Relaxed structures from a DFT study of an adlayer of CH3CH(CH3)O on Si/Ti-terminated Ti5Si3(0001)

They can include metastable forms and reference structures, such as a clean host or a free molecule. Learned potentials proposed many of the starting structures, and made any amorphous part.

A slab (C21H49O7Si36Ti54, net moment 1.2 μB), relaxed in rev-vdW-DF2 with the first 48 atoms held:
167
Lattice="12.894 0 0 -6.447 11.1665 0 0 0 27.5" pbc="T T F"
Si 6.447 0.807 6
Si 2.525 1.458 6
Si 10.369 1.458 6
Ti 0 1.858 6
Ti 4.838 2.793 6
Ti 8.056 2.793 6
Si 0 4.529 6
Si 3.922 5.18 6
Si 8.972 5.18 6
Ti 6.447 5.58 6
Ti -1.609 6.515 6
Ti 1.609 6.515 6
Si 6.447 8.251 6
Si -2.525 8.902 6
Si 2.525 8.902 6
Ti 0 9.303 6
Ti -4.838 10.237 6
Ti 4.838 10.237 6
Ti 4.298 0 7.276
Ti 8.596 0 7.276
Ti -2.149 3.722 7.276
Ti 2.149 3.722 7.276
Ti -4.298 7.444 7.276
Ti 4.298 7.444 7.276
Ti 1.609 0.929 8.552
Ti 11.285 0.929 8.552
Ti 6.447 1.864 8.552
Si 3.922 2.264 8.552
Si 8.972 2.264 8.552
Si 0 2.915 8.552
Ti 4.838 4.651 8.552
Ti 8.056 4.651 8.552
Ti 0 5.586 8.552
Si -2.525 5.987 8.552
Si 2.525 5.987 8.552
Si 6.447 6.637 8.552
Ti -1.609 8.373 8.552
Ti 1.609 8.373 8.552
Ti 6.447 9.308 8.552
Si -3.922 9.709 8.552
Si 3.922 9.709 8.552
Si 0 10.36 8.552
Ti 4.298 0 9.829
Ti 8.596 0 9.829
Ti -2.149 3.722 9.829
Ti 2.149 3.722 9.829
Ti -4.298 7.444 9.829
Ti 4.298 7.444 9.829
Ti -0.006 1.807 11.032
Ti 7.998 2.801 11.039
Ti 6.416 5.552 11.015
Ti 1.549 6.517 11.02
Ti -4.86 10.251 11.048
Si 2.56 1.466 11.071
Ti 4.858 2.814 11.081
Si -0.016 4.46 11.145
Si 8.962 5.185 11.06
Ti -1.588 6.511 11.104
Si 2.534 8.909 11.051
Ti -0.012 9.245 11.056
Ti 4.858 10.256 11.107
Si 6.433 0.755 11.206
Si 10.31 1.476 11.233
Si 3.864 5.216 11.15
Si 6.454 8.211 11.226
Si -2.567 8.907 11.168
Ti 2.144 3.664 12.474
Ti 10.65 3.79 12.502
Ti -4.253 7.369 12.501
Ti 4.245 7.537 12.488
Ti -2.189 11.133 12.509
Ti 2.134 11.067 12.521
Ti 1.531 0.891 13.419
Si -0.066 3.017 13.417
Si 2.627 5.904 13.407
Si 6.415 6.711 13.393
Ti 1.538 8.305 13.446
Si 8.925 2.218 13.455
Ti 4.913 4.585 13.48
Ti 7.94 4.601 13.461
Ti 0.006 5.668 13.504
Si -3.932 9.639 13.486
Si -0.059 10.306 13.53
Si 3.858 2.205 13.577
Si -2.543 5.975 13.691
Si 3.923 9.734 13.665
Ti 11.261 0.954 14.023
Ti 6.395 1.843 13.993
Ti 6.42 9.364 14.101
Ti -1.586 8.283 14.23
O 6.441 3.858 14.678
O 0.274 7.328 14.745
O 0.222 0.236 14.813
O 10.756 1.267 15.737
O 6.266 1.353 15.744
H 0.862 4.842 15.681
H 2.038 6.911 15.713
H 4.82 5.733 15.769
O 6.279 8.813 15.833
H 7.467 6.093 15.925
H 1.672 2.407 15.97
C 0.969 6.985 16
H 3.895 7.704 16
O -2.099 8.377 15.976
H 2.728 0.186 16.05
H -0.091 2.605 16.146
H 4.186 4.07 16.07
C 6.349 4.218 16.093
C 0.589 0.529 16.219
H 10.433 3.783 16.213
H 8.452 4.621 16.177
C 4.967 4.8 16.345
C 7.509 5.123 16.445
C 0.53 5.595 16.427
H -4.672 9.897 16.418
H 8.926 1.74 16.496
C 0.771 2.019 16.476
H -0.557 5.53 16.547
H -1.22 10.917 16.458
H 6.463 3.269 16.632
H 1.228 9.023 16.616
C -4.591 10.969 16.604
H -2.732 5.936 16.697
H 12.629 0.151 16.794
C 5.707 0.671 16.847
C 9.989 1.754 16.816
H 3.92 1.914 16.812
H -3.946 8.149 16.797
C 4.231 8.19 16.927
H 3.846 9.22 16.916
H 6.098 7.147 16.984
C 0.822 8.086 17.023
C 5.748 8.193 16.986
C 10.392 3.189 17.139
C -2.888 8.052 17.108
H -0.224 8.255 17.287
H 1.18 10.95 17.306
H 4.826 5.052 17.408
H 1.011 5.312 17.378
C 4.657 1.545 17.537
H 7.536 5.304 17.531
H 0.903 2.162 17.563
H -1.513 3.222 17.621
C -2.658 6.615 17.555
H -4.424 11.136 17.678
C 6.813 0.3 17.827
H 9.666 3.64 17.832
H 3.811 7.658 17.795
H 3.441 10.989 17.826
H 1.395 7.827 17.927
H -2.62 10.044 17.949
C 10.169 0.862 18.041
H 5.136 2.406 18.029
H -1.67 6.502 18.023
H 4.129 0.974 18.316
H 7.223 1.21 18.292
H -3.416 6.329 18.301
C 6.261 8.837 18.274
H 7.357 8.825 18.318
C -2.6 9.001 18.272
H 11.219 0.882 18.372
H 5.916 9.877 18.365
H -0.019 10.813 18.625
H -1.614 8.791 18.711
H 9.545 1.222 18.873
H 5.877 8.275 19.14
H -3.353 8.864 19.064

A slab (C24H56O8Si36Ti54, net moment 1.1 μB), relaxed in rev-vdW-DF2 with the first 48 atoms held:
178
Lattice="12.894 0 0 -6.447 11.1665 0 0 0 27.5" pbc="T T F"
Si 6.447 0.807 6
Si 2.525 1.458 6
Si 10.369 1.458 6
Ti 0 1.858 6
Ti 4.838 2.793 6
Ti 8.056 2.793 6
Si 0 4.529 6
Si 3.922 5.18 6
Si 8.972 5.18 6
Ti 6.447 5.58 6
Ti -1.609 6.515 6
Ti 1.609 6.515 6
Si 6.447 8.251 6
Si -2.525 8.902 6
Si 2.525 8.902 6
Ti 0 9.303 6
Ti -4.838 10.237 6
Ti 4.838 10.237 6
Ti 4.298 0 7.276
Ti 8.596 0 7.276
Ti -2.149 3.722 7.276
Ti 2.149 3.722 7.276
Ti -4.298 7.444 7.276
Ti 4.298 7.444 7.276
Ti 1.609 0.929 8.552
Ti 11.285 0.929 8.552
Ti 6.447 1.864 8.552
Si 3.922 2.264 8.552
Si 8.972 2.264 8.552
Si 0 2.915 8.552
Ti 4.838 4.651 8.552
Ti 8.056 4.651 8.552
Ti 0 5.586 8.552
Si -2.525 5.987 8.552
Si 2.525 5.987 8.552
Si 6.447 6.637 8.552
Ti -1.609 8.373 8.552
Ti 1.609 8.373 8.552
Ti 6.447 9.308 8.552
Si -3.922 9.709 8.552
Si 3.922 9.709 8.552
Si 0 10.36 8.552
Ti 4.298 0 9.829
Ti 8.596 0 9.829
Ti -2.149 3.722 9.829
Ti 2.149 3.722 9.829
Ti -4.298 7.444 9.829
Ti 4.298 7.444 9.829
Ti -0.008 1.819 11.028
Ti 7.996 2.794 11.018
Si 8.964 5.174 11.033
Ti 6.41 5.543 11.014
Ti 1.551 6.526 11.019
Si 2.534 8.907 11.048
Ti -0.01 9.252 11.044
Ti -4.869 10.245 11.024
Si 2.552 1.462 11.081
Ti 4.86 2.813 11.057
Si 3.854 5.208 11.144
Ti -1.585 6.519 11.109
Ti 4.86 10.253 11.116
Si 6.437 0.75 11.215
Si 10.318 1.483 11.242
Si -0.02 4.472 11.199
Si 6.452 8.196 11.241
Si -2.568 8.899 11.178
Ti 2.123 3.648 12.48
Ti 10.655 3.815 12.505
Ti 8.671 7.305 12.504
Ti 4.225 7.509 12.495
Ti -2.202 11.128 12.479
Ti 2.163 11.063 12.512
Ti 1.513 0.838 13.432
Si 8.931 2.212 13.41
Si -0.073 2.929 13.432
Ti 7.951 4.588 13.422
Si 2.57 5.888 13.402
Si 6.412 6.707 13.376
Si -3.952 9.597 13.428
Si 3.879 2.213 13.506
Ti 4.897 4.583 13.477
Ti 1.518 8.323 13.454
Si -0.048 10.363 13.495
Si -2.461 5.995 13.709
Si 3.929 9.708 13.678
Ti 6.396 1.86 13.991
Ti 11.257 0.948 14.075
Ti 0.017 5.526 14.183
Ti -1.577 8.347 14.172
Ti 6.411 9.293 14.216
O 6.468 3.886 14.641
O 0.171 0.113 14.822
O 0.315 7.488 14.875
H 2.931 0.704 15.315
H 9.634 3.782 15.616
H 1.597 8.93 15.648
H 4.592 5.479 15.734
O 6.28 1.408 15.761
O 10.726 1.372 15.772
H 3.256 7.276 15.81
H 0.709 1.764 15.87
O 0.082 4.933 15.917
H 8.266 5.34 15.913
O -2.206 8.556 15.868
C 0.816 0.681 16.029
H 2.167 3.359 16.003
C 6.368 4.282 16.044
H 2.07 5.97 15.98
H 6.86 6.408 15.982
C 1.184 7.942 15.997
O 6.239 8.774 15.974
C 2.276 0.297 16.11
H 4.28 3.733 16.053
H -4.059 10.375 16.114
C 4.912 4.589 16.317
C 7.264 5.458 16.348
C 2.328 6.979 16.308
H 8.788 1.554 16.365
H -2.784 6.095 16.477
H -1.23 11.007 16.519
H 6.695 3.397 16.609
C 9.804 3.422 16.64
H -4.097 8.298 16.575
H 3.772 9.479 16.594
C 9.782 1.911 16.69
H 5.112 7.262 16.729
H -0.275 3.118 16.761
C 5.823 0.692 16.89
C -3.057 8.195 16.947
C 1.806 3.625 17.009
H -2.119 3.809 16.96
C 0.335 4.018 16.969
H 2.658 0.701 17.055
C 5.506 8.236 17.068
H -0.42 8.922 17.07
H 1.266 10.789 17.07
H 11.96 0.282 17.194
H 4.16 2.062 17.229
C 0.37 8.194 17.242
C 0.144 0.29 17.32
H 9.033 3.821 17.313
H 2.412 4.454 17.397
H 4.742 4.835 17.377
H 7.392 5.513 17.439
C -2.809 6.751 17.356
H 2.496 6.941 17.394
C 4.321 9.109 17.475
H -0.071 7.244 17.562
C 7.005 0.179 17.7
H 1.949 2.771 17.687
H -5.945 10.478 17.651
C 4.967 1.583 17.791
H -1.845 6.67 17.868
H -2.874 10.159 17.911
H 7.341 7.523 18.023
H 1.042 8.555 18.033
H 0.405 1.035 18.09
H 7.53 1.03 18.149
C 10.04 1.474 18.134
H -3.585 6.403 18.053
H 3.636 8.529 18.11
H 4.662 9.964 18.063
C -2.862 9.098 18.172
H 9.95 0.391 18.275
H 5.587 2.369 18.252
C -0.068 4.563 18.341
C 6.39 7.988 18.296
H -1.129 4.831 18.394
H 11.034 1.804 18.468
H 0.21 10.696 18.515
H 4.526 0.988 18.606
H 0.536 5.445 18.601
H -1.912 8.873 18.678
H 9.301 1.96 18.788
H 6.602 8.922 18.835
H -3.674 8.913 18.892
H 5.862 7.316 18.993
H 0.123 3.789 19.102

A slab (C24H56O8Si36Ti54, net moment 1.1 μB), relaxed in rev-vdW-DF2 with the first 48 atoms held:
178
Lattice="12.894 0 0 -6.447 11.1665 0 0 0 27.5" pbc="T T F"
Si 6.447 0.807 6
Si 2.525 1.458 6
Si 10.369 1.458 6
Ti 0 1.858 6
Ti 4.838 2.793 6
Ti 8.056 2.793 6
Si 0 4.529 6
Si 3.922 5.18 6
Si 8.972 5.18 6
Ti 6.447 5.58 6
Ti -1.609 6.515 6
Ti 1.609 6.515 6
Si 6.447 8.251 6
Si -2.525 8.902 6
Si 2.525 8.902 6
Ti 0 9.303 6
Ti -4.838 10.237 6
Ti 4.838 10.237 6
Ti 4.298 0 7.276
Ti 8.596 0 7.276
Ti -2.149 3.722 7.276
Ti 2.149 3.722 7.276
Ti -4.298 7.444 7.276
Ti 4.298 7.444 7.276
Ti 1.609 0.929 8.552
Ti 11.285 0.929 8.552
Ti 6.447 1.864 8.552
Si 3.922 2.264 8.552
Si 8.972 2.264 8.552
Si 0 2.915 8.552
Ti 4.838 4.651 8.552
Ti 8.056 4.651 8.552
Ti 0 5.586 8.552
Si -2.525 5.987 8.552
Si 2.525 5.987 8.552
Si 6.447 6.637 8.552
Ti -1.609 8.373 8.552
Ti 1.609 8.373 8.552
Ti 6.447 9.308 8.552
Si -3.922 9.709 8.552
Si 3.922 9.709 8.552
Si 0 10.36 8.552
Ti 4.298 0 9.829
Ti 8.596 0 9.829
Ti -2.149 3.722 9.829
Ti 2.149 3.722 9.829
Ti -4.298 7.444 9.829
Ti 4.298 7.444 9.829
Ti -0.015 1.821 11.034
Ti 7.995 2.794 11.018
Si 8.969 5.173 11.031
Ti 6.417 5.53 10.997
Ti 1.562 6.52 11.035
Si 2.538 8.907 11.039
Ti -0.012 9.255 11.029
Ti -4.875 10.242 11.012
Si 2.536 1.462 11.071
Ti 4.852 2.8 11.092
Ti -1.584 6.526 11.111
Ti 4.867 10.253 11.097
Si 6.436 0.746 11.224
Si 10.316 1.481 11.232
Si -0.019 4.478 11.218
Si 3.864 5.197 11.151
Si 6.45 8.19 11.232
Si -2.572 8.911 11.195
Ti 4.227 0.007 12.489
Ti 2.135 3.644 12.498
Ti 10.646 3.806 12.514
Ti 8.662 7.305 12.49
Ti 4.224 7.496 12.484
Ti 2.167 11.057 12.506
Si 6.412 6.688 13.348
Ti 1.484 0.86 13.441
Si 8.925 2.2 13.411
Si -0.085 2.925 13.448
Ti 7.945 4.59 13.423
Ti 1.513 8.293 13.409
Si -3.936 9.606 13.389
Si -0.057 10.382 13.441
Ti 4.896 4.585 13.513
Si 2.569 5.9 13.466
Si 3.87 2.214 13.61
Si 3.951 9.711 13.627
Si -2.487 5.997 13.701
Ti 11.257 0.918 14.13
Ti 6.391 1.863 14.086
Ti 0.012 5.574 14.097
Ti -1.592 8.355 14.146
Ti 6.436 9.274 14.112
O 6.501 3.917 14.698
O 0.213 0.069 14.848
O 0.264 7.559 14.857
H 2.149 8.386 15.288
H 4.729 5.779 15.604
H -3.38 10.913 15.648
H 1.397 1.548 15.669
O 10.622 1.182 15.819
H 8.75 3.158 15.785
O -0.006 4.944 15.805
O 6.346 8.652 15.84
O 6.264 1.429 15.869
H 2.201 3.584 15.92
H 4.207 4.064 15.867
C 1.217 8.044 15.857
O -2.123 8.517 15.882
C 1.034 0.54 15.995
H 7.119 6.432 15.951
H 0.388 10.046 15.976
C 6.333 4.391 16.077
H 8.36 5.179 16.136
C 4.896 4.858 16.201
H 2.176 6.146 16.22
H -0.233 3.012 16.324
H 3.705 8.876 16.302
H -4.579 9.754 16.279
C -4.245 10.794 16.309
C 7.342 5.468 16.427
H -2.556 5.94 16.418
H 8.748 0.889 16.55
H 3.762 1.959 16.482
C 0.749 9.249 16.635
C 9.298 2.963 16.713
H 6.505 3.5 16.696
H 10.219 3.561 16.683
C 0.234 3.919 16.749
C 9.641 1.489 16.805
C 1.718 6.962 16.785
H -3.875 8.042 16.799
H -1.232 11.089 16.761
C 1.729 3.686 16.909
H 5.326 7.212 16.864
C 5.586 0.933 17.014
C -2.792 8.014 17.024
C 5.638 8.26 17.001
H 4.628 10.165 17.041
H -0.651 1.344 17.101
C 4.383 9.104 17.132
H 4.623 5.103 17.238
H 1.62 9.634 17.186
C 0.212 0.707 17.253
C -2.38 6.581 17.292
H -3.93 11.017 17.334
C 4.392 1.805 17.367
H 0.89 6.572 17.386
H -0.033 8.976 17.35
H 1.912 2.779 17.496
H 2.202 4.516 17.451
H 7.346 5.601 17.522
H -1.306 6.551 17.511
H 2.469 7.395 17.459
H 8.686 3.278 17.571
H 6.317 10.892 17.59
H 4.716 2.78 17.756
H 7.391 0.232 18.037
H 0.851 1.127 18.043
C -0.377 4.182 18.128
H -1.462 4.311 18.097
H 7.427 7.714 18.12
H 3.874 8.922 18.092
H -2.492 9.922 18.068
C 6.511 0.85 18.226
C 10.066 1.18 18.249
H 3.792 1.323 18.153
H -2.928 6.177 18.16
C 6.512 8.303 18.258
C -2.508 8.849 18.28
H 10.383 0.145 18.405
H 6.847 1.86 18.513
H 6.806 9.324 18.533
H 10.871 1.85 18.582
H 0.068 5.071 18.601
H -1.538 8.572 18.721
H -0.153 3.321 18.776
H 9.201 1.367 18.901
H -3.283 8.657 19.038
H 5.963 0.419 19.079
H 5.95 7.872 19.102

A slab (C24H56O8Si36Ti54, net moment 1.1 μB), relaxed in rev-vdW-DF2 with the first 48 atoms held:
178
Lattice="12.894 0 0 -6.447 11.1665 0 0 0 27.5" pbc="T T F"
Si 6.447 0.807 6
Si 2.525 1.458 6
Si 10.369 1.458 6
Ti 0 1.858 6
Ti 4.838 2.793 6
Ti 8.056 2.793 6
Si 0 4.529 6
Si 3.922 5.18 6
Si 8.972 5.18 6
Ti 6.447 5.58 6
Ti -1.609 6.515 6
Ti 1.609 6.515 6
Si 6.447 8.251 6
Si -2.525 8.902 6
Si 2.525 8.902 6
Ti 0 9.303 6
Ti -4.838 10.237 6
Ti 4.838 10.237 6
Ti 4.298 0 7.276
Ti 8.596 0 7.276
Ti -2.149 3.722 7.276
Ti 2.149 3.722 7.276
Ti -4.298 7.444 7.276
Ti 4.298 7.444 7.276
Ti 1.609 0.929 8.552
Ti 11.285 0.929 8.552
Ti 6.447 1.864 8.552
Si 3.922 2.264 8.552
Si 8.972 2.264 8.552
Si 0 2.915 8.552
Ti 4.838 4.651 8.552
Ti 8.056 4.651 8.552
Ti 0 5.586 8.552
Si -2.525 5.987 8.552
Si 2.525 5.987 8.552
Si 6.447 6.637 8.552
Ti -1.609 8.373 8.552
Ti 1.609 8.373 8.552
Ti 6.447 9.308 8.552
Si -3.922 9.709 8.552
Si 3.922 9.709 8.552
Si 0 10.36 8.552
Ti 4.298 0 9.829
Ti 8.596 0 9.829
Ti -2.149 3.722 9.829
Ti 2.149 3.722 9.829
Ti -4.298 7.444 9.829
Ti 4.298 7.444 9.829
Ti -0.016 1.822 11.033
Ti 7.984 2.798 11.011
Si 8.967 5.175 11.02
Ti 6.412 5.53 11.004
Ti 1.56 6.521 11.023
Ti -0.006 9.261 11.039
Ti -4.868 10.237 11.033
Si 2.539 1.457 11.063
Ti 4.847 2.8 11.088
Si 3.861 5.191 11.138
Ti -1.571 6.527 11.109
Si 2.544 8.911 11.055
Ti 4.864 10.252 11.094
Si 6.427 0.753 11.212
Si 10.313 1.487 11.239
Si -0.019 4.466 11.197
Si -2.564 8.909 11.198
Si 6.457 8.187 11.254
Ti 2.133 3.633 12.49
Ti 10.645 3.836 12.51
Ti -4.187 7.286 12.519
Ti 4.218 7.461 12.482
Ti 2.142 11.08 12.494
Ti -2.217 11.163 12.505
Si 6.425 6.703 13.35
Ti 1.499 0.844 13.412
Si 8.921 2.216 13.401
Si -0.086 2.958 13.416
Ti 7.955 4.592 13.407
Si 2.542 5.875 13.443
Ti 1.502 8.304 13.424
Si -3.932 9.603 13.445
Ti 4.897 4.587 13.498
Si -0.051 10.377 13.484
Si 3.86 2.216 13.612
Si 3.91 9.68 13.594
Si -2.396 6 13.741
Ti 11.226 0.902 13.993
Ti 6.385 1.887 14.033
Ti 6.403 9.283 14.102
Ti -1.539 8.354 14.173
Ti 0.066 5.507 14.378
O 6.507 3.926 14.661
O 0.162 0.132 14.764
O 0.347 7.523 14.941
H 1.768 9.031 15.281
H 9.66 3.667 15.617
H 4.795 5.751 15.643
O 10.645 1.185 15.697
O 6.208 1.486 15.809
H 1.493 2.335 15.918
H 4.276 4.041 15.934
H 3.381 7.547 15.881
C 1.303 8.163 15.861
O -2.108 8.57 15.882
O 6.259 8.742 15.853
H 2.682 0.157 15.977
H 8.403 5.244 15.974
H 2.241 6.217 15.999
H 7.099 6.447 15.973
C 6.406 4.374 16.051
O 0.141 4.932 16.137
C 0.529 0.402 16.17
H -0.26 2.438 16.2
C 4.978 4.834 16.241
H 8.731 1.507 16.334
C 2.427 7.243 16.326
H -4.649 9.823 16.331
C 7.403 5.47 16.369
C 0.643 1.878 16.451
H -2.571 6.051 16.527
C -4.617 10.894 16.529
C 9.762 1.77 16.642
H 3.725 2.034 16.581
C 9.928 3.277 16.608
H 3.946 9.627 16.613
H 6.622 3.478 16.651
H -3.911 8.18 16.722
H -0.127 9.563 16.684
H -1.27 11.12 16.655
H 6.147 11.147 16.747
H -1.921 3.553 16.779
H 2.467 4.335 16.775
C 5.572 0.945 16.949
H 5.227 7.357 16.933
C -2.846 8.15 17.013
C 0.626 8.849 17.022
C 5.662 8.361 17.079
H 4.756 5.089 17.287
C 4.403 1.808 17.415
H 9.301 3.749 17.379
C -2.482 6.728 17.386
H 2.515 7.261 17.422
H 0.833 1.972 17.53
C 0.548 5.053 17.502
H 7.502 5.538 17.465
C 4.554 9.326 17.479
H 1.401 9.37 17.601
H -4.449 11.055 17.604
C 1.959 4.481 17.733
H 0.578 6.135 17.719
H -1.441 6.707 17.727
H 0.15 8.107 17.678
H 7.473 0.263 17.755
H 4.763 2.749 17.854
H -2.637 10.12 17.941
H 4.991 10.228 17.918
H 7.502 7.603 18.004
C 6.579 0.799 18.086
C 10.017 1.254 18.058
H 9.725 0.206 18.179
H 3.832 1.277 18.193
H 1.93 3.512 18.247
H -3.123 6.369 18.207
C 6.67 8.279 18.227
H 3.905 8.869 18.243
C -2.607 9.063 18.22
H 11.082 1.358 18.32
H 6.888 1.794 18.444
H 2.561 5.165 18.351
H -0.426 3.335 18.452
C -0.4 4.428 18.534
H -1.423 4.804 18.472
H 7.078 9.274 18.455
H -1.63 8.855 18.678
H 9.433 1.851 18.775
H 6.131 0.253 18.931
H -3.381 8.883 18.982
H 6.157 7.908 19.129
H -0.004 4.679 19.532

A slab (C24H56O8Si36Ti54, net moment 1.1 μB), relaxed in rev-vdW-DF2 with the first 48 atoms held:
178
Lattice="12.894 0 0 -6.447 11.1665 0 0 0 27.5" pbc="T T F"
Si 6.447 0.807 6
Si 2.525 1.458 6
Si 10.369 1.458 6
Ti 0 1.858 6
Ti 4.838 2.793 6
Ti 8.056 2.793 6
Si 0 4.529 6
Si 3.922 5.18 6
Si 8.972 5.18 6
Ti 6.447 5.58 6
Ti -1.609 6.515 6
Ti 1.609 6.515 6
Si 6.447 8.251 6
Si -2.525 8.902 6
Si 2.525 8.902 6
Ti 0 9.303 6
Ti -4.838 10.237 6
Ti 4.838 10.237 6
Ti 4.298 0 7.276
Ti 8.596 0 7.276
Ti -2.149 3.722 7.276
Ti 2.149 3.722 7.276
Ti -4.298 7.444 7.276
Ti 4.298 7.444 7.276
Ti 1.609 0.929 8.552
Ti 11.285 0.929 8.552
Ti 6.447 1.864 8.552
Si 3.922 2.264 8.552
Si 8.972 2.264 8.552
Si 0 2.915 8.552
Ti 4.838 4.651 8.552
Ti 8.056 4.651 8.552
Ti 0 5.586 8.552
Si -2.525 5.987 8.552
Si 2.525 5.987 8.552
Si 6.447 6.637 8.552
Ti -1.609 8.373 8.552
Ti 1.609 8.373 8.552
Ti 6.447 9.308 8.552
Si -3.922 9.709 8.552
Si 3.922 9.709 8.552
Si 0 10.36 8.552
Ti 4.298 0 9.829
Ti 8.596 0 9.829
Ti -2.149 3.722 9.829
Ti 2.149 3.722 9.829
Ti -4.298 7.444 9.829
Ti 4.298 7.444 9.829
Ti 4.857 2.8 11.048
Ti 8.009 2.829 11.048
Ti 6.454 5.543 11.005
Ti -1.56 6.521 11.018
Si -2.517 8.918 11.044
Ti 4.889 10.257 11.026
Si 10.342 1.477 11.087
Ti 0.007 1.824 11.066
Si 0.011 4.483 11.117
Si 3.899 5.187 11.082
Ti 1.593 6.529 11.076
Ti 0.032 9.263 11.053
Ti -4.852 10.252 11.086
Si 6.447 0.77 11.194
Si 2.567 1.465 11.212
Si 9.024 5.215 11.217
Si 6.47 8.21 11.19
Si 2.59 8.921 11.23
Ti 8.631 0.05 12.483
Ti 2.184 3.731 12.502
Ti 10.765 3.679 12.486
Ti 4.356 7.371 12.482
Ti -4.198 7.552 12.486
Ti -2.134 11.084 12.521
Ti 4.947 4.588 13.44
Si -2.538 5.95 13.409
Si 6.571 6.66 13.379
Ti -1.485 8.336 13.426
Si 3.926 9.631 13.391
Ti 11.321 0.9 13.515
Si 3.928 2.209 13.485
Si 8.923 2.325 13.496
Si 0.028 2.972 13.537
Ti 0.049 5.681 13.469
Si 0.073 10.361 13.515
Si 2.613 5.956 13.574
Si -3.922 9.766 13.633
Ti 6.492 9.322 14.02
Ti 1.547 0.936 14.136
Ti 6.459 1.913 14.076
Ti 1.673 8.331 14.085
Ti 8.145 4.641 14.204
O -0.151 7.393 14.661
O 6.286 3.949 14.847
O 12.636 0.075 14.893
H 9.925 0.253 15.146
H 10.746 1.86 15.466
H 4.425 4.356 15.669
H -0.11 4.827 15.66
H 5.232 6.633 15.696
C 10.566 0.831 15.845
O 6.586 1.278 15.761
H -1.697 6.657 15.766
O 2.232 8.419 15.829
O 6.767 8.758 15.755
O 2.045 1.253 15.854
H 2.311 3.879 15.875
O 8.723 4.749 15.949
C 5.494 4.469 15.993
C -0.643 6.927 15.962
H -3.376 8.611 15.996
C 11.864 0.137 16.158
H 1.208 5.889 16.247
H 6.86 6.138 16.183
H -1.795 3.661 16.34
C 0.138 5.687 16.321
C 5.795 5.926 16.313
H 4.177 8.348 16.45
H 5.228 10.252 16.414
H 3.821 1.976 16.466
H 0.988 10.747 16.486
H 8.628 7.196 16.57
H -1.177 8.876 16.644
H 9.952 0.971 16.736
H -1.592 10.795 16.743
C 2.774 1.984 16.818
C -4.022 8.237 16.803
H -5.019 10.119 16.812
C 6.865 0.45 16.872
C 2.264 3.413 16.871
H -2.806 5.881 16.945
H 3.129 6.103 16.859
C 3.162 8.275 16.888
C 7.593 9.053 16.873
C -0.603 8.017 16.999
H -0.166 1.898 17.066
H 5.458 2.589 17.071
C 9.529 4.944 17.097
H 1.217 3.417 17.204
C 5.712 3.633 17.231
H 0.421 8.338 17.205
C -0.367 0.848 17.313
C 10.533 3.818 17.268
H -0.093 5.357 17.342
H 8.386 1.892 17.423
H 5.545 6.108 17.366
H 10.019 2.889 17.538
H 6.767 3.703 17.506
H 3.074 10.364 17.456
C -0.885 11.153 17.506
H 0.556 0.372 17.628
H 2.847 4.007 17.59
C 3.015 6.923 17.578
H -3.473 8.288 17.757
C 7.696 1.202 17.92
H -1.073 7.652 17.927
C 2.979 9.38 17.92
H 5.103 0.823 18.039
H 5.104 4.042 18.052
H -1.658 4.053 18.082
H 2.034 6.841 18.068
H 2.867 0.279 18.199
H 11.817 0.821 18.157
C 2.711 1.366 18.221
C 6.848 8.804 18.185
H 5.902 9.359 18.226
H -0.699 10.358 18.243
H 7.903 5.84 18.267
H 6.625 7.735 18.314
C 8.718 5.117 18.386
H 3.789 6.817 18.353
H 1.986 9.312 18.391
H 8.263 0.505 18.551
H 7.053 1.794 18.585
H 1.753 1.582 18.712
H 8.297 4.16 18.727
H 3.736 9.289 18.714
H 3.499 1.814 18.846
H 7.47 9.129 19.035
H 9.388 5.487 19.178
